Relaxed structures from a DFT study of interstitial C near the interface of SiO2 on the polar faces of 4H-SiC

They can include metastable forms and reference structures, such as a clean host or a free molecule. Learned potentials proposed many of the starting structures, and made any amorphous part.

A periodic cell (C92H8O63Si120, charge -1, net moment 1 μB), relaxed in r2SCAN:
283
Lattice="11.0972 0 0 -0.4268 11.089 0 -0.8096 0.6209 25.9901" pbc="T T T"
C 4.048 4.65 0.49
C 3.161 7.636 0.612
C 7.952 1.05 0.725
C 4.913 1.653 0.655
C 1.876 2.395 0.749
C 0.963 5.311 0.716
C 6.15 6.874 0.683
C 8.269 9.033 0.698
C 2.308 10.571 0.748
C 10.843 0.121 0.756
C 10.006 3.062 0.775
C 7.025 3.901 0.759
C 9.176 6.076 0.8
C 0.176 8.3 0.788
C 5.293 9.83 0.771
Si 3.612 2.916 1.233
Si 2.745 5.866 1.161
Si 6.588 2.188 1.337
Si 5.729 5.141 1.278
Si 7.846 7.329 1.343
Si 4.869 8.097 1.319
Si 1.888 8.829 1.331
Si 7.025 10.331 1.26
Si 1.451 0.674 1.37
Si 0.597 3.59 1.375
Si 8.73 4.328 1.378
Si -0.232 6.596 1.422
Si 9.977 9.508 1.369
Si 4.023 11.055 1.357
Si 9.625 1.375 1.486
C 2.747 5.857 3.111
C 1.466 0.683 3.246
C 6.592 2.166 3.22
C 3.614 2.916 3.153
C 0.615 3.623 3.249
C 8.733 4.37 3.247
C 5.726 5.125 3.177
C 7.873 7.33 3.22
C 4.876 8.085 3.2
C 1.903 8.818 3.216
C 9.998 9.533 3.245
C 7.032 10.325 3.176
C 4.031 11.05 3.23
C 9.6 1.402 3.317
C -0.223 6.585 3.272
Si 6.17 0.444 3.849
Si 3.182 1.194 3.847
Si 5.308 3.401 3.832
Si 2.337 4.142 3.814
Si 7.436 5.607 3.844
Si 4.447 6.354 3.812
Si 1.495 7.086 3.84
Si 6.59 8.584 3.825
Si 0.208 1.91 3.911
Si 8.297 2.647 3.88
Si 10.443 4.858 3.882
Si 9.581 7.817 3.878
Si 3.605 9.32 3.854
Si 0.618 10.041 3.869
Si 8.726 10.765 3.887
C 6.175 0.436 5.736
C 3.187 1.192 5.743
C 5.316 3.397 5.727
C 2.344 4.143 5.719
C 7.445 5.611 5.731
C 4.457 6.358 5.711
C 1.498 7.089 5.731
C 6.595 8.582 5.719
C 3.612 9.32 5.742
C 0.204 1.916 5.78
C 8.302 2.649 5.755
C 10.445 4.865 5.756
C 9.591 7.823 5.754
C 0.626 10.047 5.758
C 8.73 10.773 5.762
Si 1.485 0.688 6.394
Si 9.584 1.414 6.38
Si 6.592 2.157 6.369
Si 3.615 2.913 6.378
Si 0.643 3.647 6.378
Si 8.732 4.378 6.37
Si 5.733 5.125 6.353
Si 2.767 5.86 6.375
Si -0.21 6.594 6.364
Si 7.872 7.343 6.353
Si 4.89 8.082 6.36
Si 1.913 8.815 6.378
Si 10.016 9.55 6.388
Si 7.022 10.296 6.383
Si 4.042 11.045 6.376
C 9.587 1.414 8.248
C 6.595 2.153 8.245
C 8.74 4.378 8.242
C 5.735 5.128 8.228
C -0.2 6.599 8.232
C 7.877 7.351 8.22
C 4.899 8.082 8.245
C 1.487 0.694 8.275
C 3.62 2.912 8.269
C 0.652 3.65 8.252
C 2.768 5.86 8.266
C 1.916 8.817 8.259
C 10.021 9.557 8.264
C 7.028 10.304 8.264
C 4.045 11.047 8.262
Si 7.001 3.884 8.845
Si 9.178 6.135 8.827
Si 7.885 0.942 8.911
Si 4.895 1.684 8.921
Si 1.92 2.424 8.922
Si 10.049 3.128 8.855
Si 4.045 4.633 8.922
Si 1.065 5.368 8.916
Si 6.181 6.844 8.874
Si 3.198 7.584 8.906
Si 0.206 8.32 8.89
Si 8.306 9.066 8.892
Si 5.322 9.808 8.899
Si 2.341 10.546 8.899
Si -0.654 11.288 8.903
C 10.065 3.118 10.714
C 6.997 3.882 10.696
C 9.187 6.141 10.671
C 7.895 0.95 10.818
C 4.901 1.694 10.827
C 1.922 2.434 10.824
C 4.053 4.637 10.828
C 1.069 5.364 10.822
C 6.195 6.838 10.752
C 3.208 7.586 10.798
C 0.202 8.315 10.766
C 8.307 9.067 10.778
C 5.328 9.811 10.783
C 2.342 10.552 10.773
C -0.654 11.296 10.791
Si 8.747 4.382 11.115
Si 1.49 0.697 11.404
Si 5.778 5.129 11.434
Si -0.231 6.587 11.415
Si 7.9 7.317 11.381
Si 4.937 8.068 11.417
Si 1.906 8.821 11.394
Si 10.024 9.56 11.387
Si 7.031 10.303 11.426
Si 4.046 11.045 11.424
Si 9.605 1.448 11.463
Si 6.621 2.194 11.451
Si 3.619 2.927 11.502
Si 0.619 3.643 11.47
Si 2.783 5.871 11.48
C 8.757 4.371 12.838
C 1.892 8.837 13.238
C 1.495 0.697 13.258
C 5.801 5.139 13.323
C -0.237 6.569 13.316
C 7.93 7.293 13.27
C 4.99 8.076 13.279
C 10.024 9.576 13.25
C 7.04 10.311 13.311
C 4.06 11.063 13.295
C 6.641 2.208 13.385
C 0.579 3.639 13.427
C 2.791 5.881 13.379
C 9.61 1.472 13.452
C 3.597 2.938 13.468
Si 7.633 5.468 13.809
Si 9.622 7.829 13.844
Si 0.635 10.053 13.844
Si 6.181 0.453 13.943
Si 3.189 1.15 13.945
Si 8.376 2.909 13.89
Si 10.219 4.832 13.863
Si 6.673 8.55 13.916
Si 3.654 9.279 13.874
Si 8.743 10.792 13.931
Si 0.26 1.878 14.029
Si 5.363 3.448 13.977
Si 2.266 4.216 14.042
Si 1.502 7.135 13.963
Si 4.495 6.439 14.062
C 8.736 4.437 15.159
H 1.252 7.156 15.405
C 3.531 8.48 15.445
O 9.537 7.954 15.479
O 0.618 10.18 15.489
O 6.033 0.398 15.563
O 2.998 0.93 15.579
O 5.519 3.542 15.628
O 4.858 6.073 15.644
O 6.976 8.562 15.559
O 8.724 10.516 15.565
O 0.501 1.617 15.696
O 2.01 4.434 15.674
Si 8.463 8.998 16.112
Si 1.584 0.435 16.228
H 8.717 4.473 16.246
O 2.773 8.963 16.479
Si 5.179 4.811 16.579
Si 6.124 0.607 17.146
H 10.404 1.705 17.092
Si 2.343 4.909 17.182
O 7.412 1.56 17.388
O 3.863 4.439 17.466
O 2.2 6.491 17.461
O 6.251 5.173 17.736
O 8.682 8.927 17.692
O 4.84 1.41 17.752
Si 2.753 7.97 17.754
O 5.79 10.214 17.839
O 1.32 11.256 17.825
O 10.012 1.488 17.952
O 1.437 4.183 18.312
O 4.292 7.907 18.256
Si 8.578 2.055 18.387
O 8.651 3.69 18.487
O 8.911 6.437 18.712
O 1.747 8.739 18.764
Si 5.445 8.92 18.766
Si 8.35 7.952 18.931
O 6.737 7.993 19.067
Si 1.39 10.278 19.143
Si 4.579 2.109 19.189
Si 5.883 4.939 19.328
O 3.017 2.43 19.442
O 5.489 3.385 19.491
Si 8.691 4.999 19.453
Si 1.855 3.498 19.723
O 8.18 1.388 19.81
H 4.842 5.818 19.846
O -0.061 10.329 19.835
O 7.25 5.135 20.183
O 9.04 8.596 20.239
O 4.895 9.478 20.174
O 5.077 1.043 20.286
O 0.53 2.795 20.337
O 2.509 10.681 20.275
O 9.853 4.772 20.552
Si 4.063 10.717 20.76
O 2.359 4.588 20.856
Si 9.988 9.727 20.894
Si 8.593 1.161 21.341
Si -0.538 3.532 21.322
O 9.077 10.92 21.492
O 1.028 6.684 21.733
O 9.452 2.467 21.785
O -0.278 9.009 22.087
Si 1.611 5.225 22.154
O 7.257 1.004 22.253
O 4.449 10.696 22.332
O 0.362 4.216 22.513
Si 0.18 7.623 22.744
Si 5.58 11.546 23.129
O 9.952 6.779 23.187
O 2.512 5.506 23.475
O 5.209 1.589 23.917
O 1.139 7.908 24.027
O 8.815 4.465 24.095
O 4.079 3.713 24.219
O 9.774 2.045 24.324
O 5.059 6.003 24.292
O 3.925 8.196 24.257
O 6.668 8.256 24.266
O 2.364 10.121 24.324
O 8.701 10.382 24.341
O 6.156 10.664 24.338
O -0.014 11.238 24.324
O 2.596 1.597 24.367
Si 9.58 5.876 24.465
Si 3.653 5.193 24.589
Si 4.037 2.23 24.778
Si 5.309 7.524 24.807
Si 2.427 8.566 24.753
Si 7.312 9.673 24.841
Si 1.484 11.326 24.898
Si 9.625 11.634 24.887
Si 8.795 3.129 25.043
O 7.449 2.144 25.318
O -0.101 5.67 25.276
O 8.543 6.775 25.341
H 0.987 3.029 25.644
H 6.249 4.508 25.655
H -0.653 8.877 25.682
H 4.447 10.463 25.67

A periodic cell (C92H8O63Si120, charge -1, net moment 1 μB), relaxed in r2SCAN:
283
Lattice="11.0972 0 0 -0.4268 11.089 0 -0.8096 0.6209 25.9901" pbc="T T T"
C 4.058 4.653 0.491
C 4.932 1.653 0.637
C 3.168 7.639 0.614
C 7.963 1.057 0.722
C 1.887 2.398 0.745
C 0.971 5.318 0.713
C 6.16 6.879 0.682
C 8.282 9.038 0.696
C 2.319 10.577 0.746
C 10.852 0.125 0.755
C 10.015 3.07 0.775
C 7.035 3.906 0.76
C 9.183 6.083 0.802
C 0.185 8.305 0.788
C 5.302 9.831 0.771
Si 3.626 2.916 1.224
Si 2.753 5.869 1.161
Si 6.599 2.192 1.335
Si 5.739 5.146 1.279
Si 7.855 7.335 1.344
Si 4.878 8.1 1.32
Si 1.897 8.834 1.332
Si 7.035 10.336 1.257
Si 1.461 0.678 1.369
Si 0.607 3.596 1.372
Si 8.739 4.335 1.379
Si -0.224 6.601 1.423
Si 9.987 9.513 1.37
Si 4.035 11.059 1.352
Si 9.635 1.38 1.484
C 3.624 2.916 3.148
C 2.755 5.859 3.11
C 1.473 0.685 3.245
C 6.6 2.168 3.219
C 0.624 3.627 3.247
C 8.74 4.373 3.248
C 5.733 5.128 3.177
C 7.88 7.334 3.222
C 4.883 8.086 3.201
C 1.91 8.821 3.216
C 10.006 9.536 3.247
C 7.04 10.327 3.175
C 4.04 11.052 3.226
C 9.608 1.404 3.315
C -0.217 6.588 3.274
Si 6.178 0.445 3.848
Si 3.19 1.196 3.845
Si 5.315 3.404 3.83
Si 2.345 4.144 3.811
Si 7.443 5.609 3.846
Si 4.454 6.356 3.813
Si 1.502 7.088 3.841
Si 6.597 8.586 3.827
Si 0.216 1.913 3.909
Si 8.305 2.649 3.878
Si 10.45 4.861 3.883
Si 9.588 7.819 3.881
Si 3.613 9.322 3.854
Si 0.626 10.042 3.87
Si 8.733 10.766 3.888
C 6.181 0.434 5.736
C 3.193 1.191 5.742
C 5.322 3.399 5.726
C 2.35 4.145 5.718
C 7.451 5.611 5.733
C 4.462 6.358 5.714
C 1.502 7.088 5.732
C 6.6 8.58 5.722
C 3.618 9.319 5.743
C 0.209 1.917 5.777
C 8.309 2.649 5.753
C 10.452 4.868 5.758
C 9.595 7.823 5.759
C 0.633 10.046 5.758
C 8.737 10.771 5.764
Si 1.49 0.688 6.391
Si 9.59 1.413 6.378
Si 6.599 2.157 6.364
Si 3.62 2.914 6.374
Si 0.649 3.647 6.377
Si 8.738 4.377 6.369
Si 5.739 5.127 6.357
Si 2.772 5.862 6.379
Si -0.205 6.596 6.371
Si 7.875 7.341 6.358
Si 4.894 8.081 6.364
Si 1.918 8.812 6.38
Si 10.025 9.547 6.393
Si 7.027 10.294 6.386
Si 4.047 11.043 6.378
C 9.591 1.41 8.245
C 6.6 2.15 8.236
C 8.745 4.375 8.242
C 5.74 5.13 8.236
C -0.196 6.602 8.244
C 7.877 7.346 8.228
C 1.486 0.693 8.27
C 3.622 2.913 8.262
C 0.656 3.649 8.251
C 2.772 5.864 8.273
C 4.899 8.077 8.251
C 1.921 8.81 8.26
C 10.032 9.551 8.271
C 7.032 10.296 8.268
C 4.046 11.041 8.265
Si 7.007 3.878 8.84
Si 9.181 6.131 8.831
Si 7.887 0.938 8.905
Si 4.899 1.685 8.909
Si 1.923 2.42 8.917
Si 10.053 3.123 8.852
Si 4.047 4.632 8.918
Si 1.069 5.366 8.918
Si 6.178 6.85 8.895
Si 3.202 7.589 8.925
Si 0.221 8.32 8.915
Si 8.318 9.059 8.893
Si 5.325 9.796 8.906
Si 2.332 10.536 8.892
Si -0.652 11.283 8.905
C 10.068 3.109 10.711
C 7.003 3.868 10.691
C 9.19 6.132 10.675
C 7.893 0.941 10.809
C 4.899 1.695 10.804
C 1.923 2.427 10.819
C 4.054 4.638 10.822
C 1.073 5.361 10.825
C 6.184 6.851 10.79
C 3.21 7.592 10.828
C 0.227 8.316 10.807
C 8.327 9.052 10.773
C 5.327 9.798 10.79
C 2.318 10.539 10.753
C -0.659 11.289 10.793
Si 8.752 4.371 11.112
Si 1.485 0.688 11.402
Si 6.614 2.174 11.446
Si 5.788 5.116 11.408
Si -0.229 6.584 11.419
Si 7.908 7.312 11.39
Si 10.036 9.554 11.409
Si 7.047 10.284 11.405
Si 4.015 11.036 11.376
Si 9.599 1.437 11.459
Si 3.621 2.925 11.487
Si 0.623 3.638 11.461
Si 2.784 5.873 11.477
Si 4.911 8.087 11.494
Si 1.938 8.834 11.48
C 8.761 4.349 12.835
C 3.98 11.07 13.174
C 1.479 0.695 13.256
C 5.834 5.093 13.296
C -0.243 6.555 13.319
C 7.942 7.278 13.278
C 10.044 9.57 13.281
C 7.071 10.268 13.259
C 9.598 1.459 13.447
C 6.637 2.175 13.4
C 3.593 2.953 13.449
C 0.582 3.639 13.413
C 2.804 5.884 13.381
C 4.95 8.064 13.42
C 1.958 8.848 13.361
Si 6.122 0.367 13.837
Si 7.658 5.454 13.806
Si 3.187 1.162 13.893
Si 8.371 2.887 13.889
Si 10.222 4.814 13.86
Si 1.476 7.13 13.946
Si 9.63 7.827 13.866
Si 6.678 8.531 13.934
Si 0.664 10.049 13.895
Si 8.737 10.771 13.934
Si 0.245 1.883 13.998
Si 5.361 3.411 13.967
Si 2.262 4.22 14.047
Si 4.569 6.322 13.966
Si 3.774 9.373 14.272
C 8.742 4.423 15.157
C 4.998 10.548 15.259
H 1.266 7.093 15.392
O 2.996 1.024 15.546
O 9.563 7.952 15.509
O 0.679 10.231 15.547
O 5.523 3.569 15.609
O 4.768 6.094 15.608
O 6.997 8.49 15.564
O 8.69 10.488 15.576
O 0.467 1.674 15.668
O 1.994 4.475 15.674
O 3.21 8.629 15.728
Si 8.452 8.966 16.136
Si 1.582 0.552 16.211
H 8.724 4.469 16.242
O 5.336 10.484 16.537
Si 5.149 4.825 16.556
H 10.393 1.713 17.056
Si 2.382 5.032 17.152
Si 3.077 8.142 17.245
O 2.452 6.633 17.324
O 7.389 1.504 17.363
O 3.851 4.418 17.44
Si 6.184 0.462 17.664
O 6.207 5.165 17.734
O 8.553 8.88 17.729
O 1.29 11.484 17.819
O 9.993 1.506 17.916
O 4.869 1.359 17.976
O 4.544 8.184 17.958
O 2.071 9.042 18.166
Si 8.565 2.075 18.347
O 1.457 4.407 18.335
O 8.612 3.706 18.436
O 8.866 6.408 18.696
O 6.137 10.41 18.759
Si 8.307 7.906 18.992
Si 5.491 8.924 19.03
Si 1.458 10.307 18.954
Si 5.816 4.944 19.329
O 6.718 7.91 19.324
Si 4.496 2.118 19.353
O 2.935 2.486 19.436
Si 8.63 4.984 19.446
O 5.402 3.407 19.605
O -0.001 10.053 19.602
Si 1.82 3.607 19.703
O 8.157 1.477 19.794
H 4.78 5.862 19.795
O 7.191 5.118 20.172
O 0.478 2.896 20.267
O 9.076 8.517 20.264
O 4.577 9.245 20.322
O 2.41 10.646 20.254
O 4.904 1.031 20.477
O 9.755 4.767 20.582
Si 10.067 9.675 20.784
O 2.36 4.613 20.889
Si 3.934 10.635 20.852
Si 8.625 1.13 21.289
Si -0.576 3.548 21.321
O 9.191 10.938 21.297
O 1.021 6.693 21.742
O 9.471 2.427 21.794
O -0.218 9.044 22.043
O 7.297 0.874 22.2
Si 1.595 5.237 22.177
O 4.434 10.614 22.4
O 0.335 4.228 22.506
Si 0.184 7.656 22.739
Si 5.589 11.517 23.109
O 9.948 6.827 23.192
O 2.492 5.505 23.503
O 5.236 1.616 23.842
O 1.137 7.928 24.028
O 8.825 4.483 24.093
O 4.093 3.722 24.213
O 9.783 2.061 24.331
O 5.061 6.012 24.288
O 3.925 8.198 24.259
O 6.665 8.278 24.259
O 2.368 10.125 24.326
O 8.709 10.398 24.325
O -0.002 11.259 24.322
O 2.627 1.594 24.353
O 6.167 10.696 24.364
Si 9.582 5.902 24.46
Si 3.659 5.198 24.593
Si 4.072 2.23 24.748
Si 5.314 7.533 24.804
Si 2.43 8.572 24.757
Si 7.32 9.688 24.84
Si 1.496 11.337 24.897
Si 9.633 11.647 24.885
Si 8.801 3.147 25.042
O 7.452 2.162 25.315
O -0.101 5.689 25.271
O 8.538 6.788 25.341
H 0.995 3.031 25.64
H 6.257 4.515 25.655
H -0.645 8.88 25.683
H 4.456 10.461 25.67

A periodic cell (C92H8O63Si120), relaxed in r2SCAN:
283
Lattice="11.0972 0 0 -0.4268 11.089 0 -0.8096 0.6209 25.9901" pbc="T T T"
C 4.051 4.651 0.49
C 3.164 7.64 0.617
C 7.955 1.054 0.729
C 4.919 1.653 0.652
C 0.966 5.315 0.72
C 6.153 6.877 0.688
C 8.273 9.037 0.702
C 10.845 0.124 0.761
C 1.879 2.397 0.753
C 10.007 3.066 0.78
C 7.027 3.904 0.764
C 9.179 6.081 0.805
C 0.179 8.304 0.794
C 5.295 9.832 0.779
C 2.311 10.575 0.752
Si 3.616 2.917 1.23
Si 2.748 5.869 1.161
Si 6.59 2.19 1.339
Si 5.732 5.144 1.279
Si 7.849 7.333 1.345
Si 4.872 8.1 1.323
Si 1.891 8.833 1.334
Si 7.028 10.335 1.262
Si 1.454 0.677 1.373
Si 0.6 3.594 1.377
Si 8.732 4.332 1.381
Si -0.229 6.6 1.425
Si 9.98 9.512 1.373
Si 4.026 11.058 1.359
Si 9.628 1.379 1.489
C 2.75 5.861 3.116
C 6.594 2.169 3.226
C 3.617 2.919 3.156
C 5.727 5.129 3.182
C 7.875 7.335 3.227
C 4.878 8.089 3.207
C 1.905 8.822 3.223
C 7.034 10.329 3.183
C 4.033 11.054 3.236
C 1.468 0.686 3.252
C 9.602 1.405 3.323
C 0.617 3.627 3.254
C 8.734 4.374 3.253
C -0.222 6.589 3.279
C 10 9.537 3.253
Si 3.184 1.198 3.849
Si 5.31 3.406 3.832
Si 2.339 4.146 3.813
Si 7.437 5.611 3.846
Si 4.449 6.358 3.814
Si 1.497 7.09 3.842
Si 6.592 8.588 3.828
Si 6.172 0.447 3.852
Si 0.21 1.914 3.913
Si 8.299 2.651 3.881
Si 10.445 4.862 3.883
Si 9.582 7.821 3.881
Si 3.607 9.324 3.857
Si 0.62 10.044 3.873
Si 8.727 10.768 3.89
C 6.176 0.439 5.745
C 5.317 3.403 5.733
C 2.345 4.149 5.724
C 7.446 5.616 5.738
C 4.458 6.363 5.719
C 1.498 7.094 5.738
C 6.595 8.586 5.728
C 3.188 1.195 5.751
C 0.205 1.919 5.787
C 8.303 2.654 5.76
C 10.447 4.871 5.762
C 9.589 7.828 5.764
C 3.612 9.324 5.751
C 0.627 10.05 5.767
C 8.73 10.776 5.771
Si 1.486 0.691 6.396
Si 9.585 1.417 6.38
Si 6.594 2.162 6.367
Si 3.616 2.918 6.375
Si 0.644 3.651 6.375
Si 8.733 4.383 6.367
Si 5.734 5.133 6.354
Si 2.767 5.866 6.375
Si -0.211 6.6 6.367
Si 7.87 7.348 6.357
Si 4.89 8.087 6.363
Si 1.913 8.819 6.382
Si 10.017 9.553 6.393
Si 7.021 10.3 6.388
Si 4.042 11.048 6.381
C 6.596 2.157 8.248
C 8.741 4.384 8.245
C 5.736 5.138 8.238
C -0.202 6.607 8.244
C 7.872 7.358 8.233
C 1.487 0.696 8.284
C 9.587 1.417 8.253
C 3.62 2.918 8.271
C 0.652 3.654 8.254
C 2.767 5.868 8.274
C 4.896 8.088 8.259
C 1.917 8.821 8.273
C 10.022 9.561 8.277
C 7.026 10.306 8.279
C 4.045 11.049 8.277
Si 7.003 3.888 8.837
Si 9.174 6.14 8.826
Si 7.885 0.945 8.91
Si 4.896 1.69 8.915
Si 1.92 2.428 8.917
Si 10.048 3.132 8.851
Si 4.044 4.639 8.914
Si 1.063 5.371 8.911
Si 6.175 6.857 8.886
Si 3.198 7.591 8.914
Si 0.209 8.327 8.9
Si 8.309 9.072 8.9
Si 5.321 9.809 8.911
Si 2.34 10.548 8.907
Si -0.655 11.292 8.905
C 10.062 3.121 10.714
C 6.999 3.885 10.691
C 9.178 6.147 10.674
C 7.892 0.952 10.822
C 4.9 1.704 10.825
C 1.921 2.437 10.824
C 4.051 4.646 10.823
C 1.064 5.367 10.823
C 6.182 6.859 10.784
C 3.206 7.592 10.823
C 0.21 8.323 10.792
C 8.313 9.073 10.795
C 5.325 9.812 10.814
C 2.341 10.552 10.794
C -0.655 11.301 10.799
Si 8.747 4.385 11.109
Si 1.487 0.702 11.406
Si 6.621 2.199 11.443
Si 5.782 5.128 11.405
Si -0.241 6.589 11.402
Si 7.899 7.327 11.389
Si 1.914 8.823 11.424
Si 10.03 9.57 11.402
Si 7.037 10.307 11.435
Si 4.046 11.063 11.42
Si 9.601 1.451 11.46
Si 3.617 2.937 11.485
Si 0.615 3.644 11.461
Si 2.774 5.871 11.467
Si 4.916 8.084 11.462
C 8.755 4.371 12.834
C 1.496 0.701 13.264
C 5.823 5.123 13.297
C -0.263 6.564 13.3
C 7.921 7.299 13.284
C 1.911 8.82 13.308
C 10.04 9.584 13.277
C 7.041 10.305 13.323
C 4.061 11.098 13.292
C 9.6 1.474 13.449
C 6.643 2.214 13.381
C 3.6 2.963 13.444
C 0.575 3.64 13.419
C 2.788 5.88 13.379
C 4.938 8.082 13.412
Si 7.652 5.469 13.812
Si 6.194 0.466 13.943
Si 3.184 1.2 13.935
Si 8.375 2.91 13.89
Si 10.214 4.822 13.861
Si 1.442 7.091 13.938
Si 9.616 7.838 13.853
Si 3.631 9.382 13.908
Si 0.651 10.066 13.882
Si 8.745 10.796 13.945
Si 0.245 1.882 14.019
Si 5.364 3.441 13.965
Si 2.256 4.208 14.044
Si 4.542 6.326 13.97
Si 6.68 8.551 13.957
C 8.736 4.437 15.16
H 1.203 7.049 15.382
O 9.546 7.956 15.487
O 0.766 10.198 15.532
O 6.06 0.391 15.555
O 2.983 1.103 15.57
O 5.518 3.604 15.604
O 4.715 6.112 15.611
O 6.986 8.567 15.594
O 8.742 10.517 15.578
O 0.457 1.619 15.682
O 1.986 4.425 15.672
C 3.481 9.446 15.826
O 3.012 8.241 16.031
Si 8.482 9.004 16.139
Si 1.607 0.53 16.235
H 8.717 4.473 16.245
Si 5.13 4.852 16.56
Si 6.131 0.592 17.145
H 10.385 1.689 17.107
Si 2.311 4.834 17.204
O 7.401 1.577 17.369
O 3.846 4.401 17.446
O 2.182 6.405 17.577
O 4.835 1.371 17.749
O 6.204 5.245 17.699
Si 2.832 7.865 17.657
O 8.722 8.923 17.71
O 5.891 10.215 17.849
O 1.319 11.399 17.831
O 9.993 1.465 17.963
O 4.346 7.925 18.181
O 1.417 4.069 18.305
Si 8.562 2.054 18.382
O 8.647 3.691 18.449
O 1.828 8.865 18.395
O 8.947 6.421 18.695
Si 5.5 8.921 18.751
Si 8.384 7.93 18.938
Si 1.436 10.305 19.047
O 6.767 7.965 19.05
Si 4.602 2.092 19.183
Si 5.887 4.939 19.299
O 5.524 3.373 19.42
Si 8.708 4.984 19.434
O 3.048 2.415 19.478
Si 1.854 3.448 19.747
O 8.155 1.407 19.808
H 4.832 5.787 19.844
O 0 10.212 19.759
O 7.258 5.139 20.142
O 4.926 9.451 20.154
O 2.55 10.614 20.204
O 5.102 1.025 20.279
O 9.064 8.565 20.25
O 0.539 2.741 20.373
O 9.865 4.733 20.53
Si 4.092 10.691 20.738
O 2.339 4.579 20.842
Si 10.035 9.704 20.862
Si 8.603 1.141 21.326
Si -0.537 3.505 21.334
O 9.14 10.93 21.412
O 1.032 6.679 21.731
O 9.44 2.454 21.794
O -0.244 9.014 22.078
O 7.278 0.938 22.242
Si 1.606 5.216 22.153
O 4.456 10.666 22.312
O 0.355 4.211 22.515
Si 0.193 7.624 22.747
Si 5.581 11.521 23.121
O 9.96 6.788 23.19
O 2.517 5.488 23.468
O 5.204 1.578 23.883
O 1.153 7.904 24.027
O 8.817 4.473 24.099
O 4.105 3.713 24.224
O 9.777 2.053 24.331
O 5.06 6.009 24.293
O 3.933 8.205 24.261
O 6.676 8.256 24.27
O 2.365 10.126 24.326
O 8.696 10.395 24.336
O 6.145 10.657 24.348
O -0.013 11.244 24.329
O 2.6 1.603 24.369
Si 9.584 5.884 24.468
Si 3.66 5.19 24.586
Si 4.049 2.225 24.769
Si 5.314 7.528 24.81
Si 2.434 8.572 24.757
Si 7.314 9.676 24.843
Si 1.486 11.332 24.901
Si 9.626 11.64 24.89
Si 8.794 3.136 25.046
O 7.448 2.149 25.32
O -0.097 5.674 25.279
O 8.55 6.784 25.346
H 0.988 3.031 25.648
H 6.25 4.511 25.66
H -0.651 8.88 25.688
H 4.45 10.464 25.677
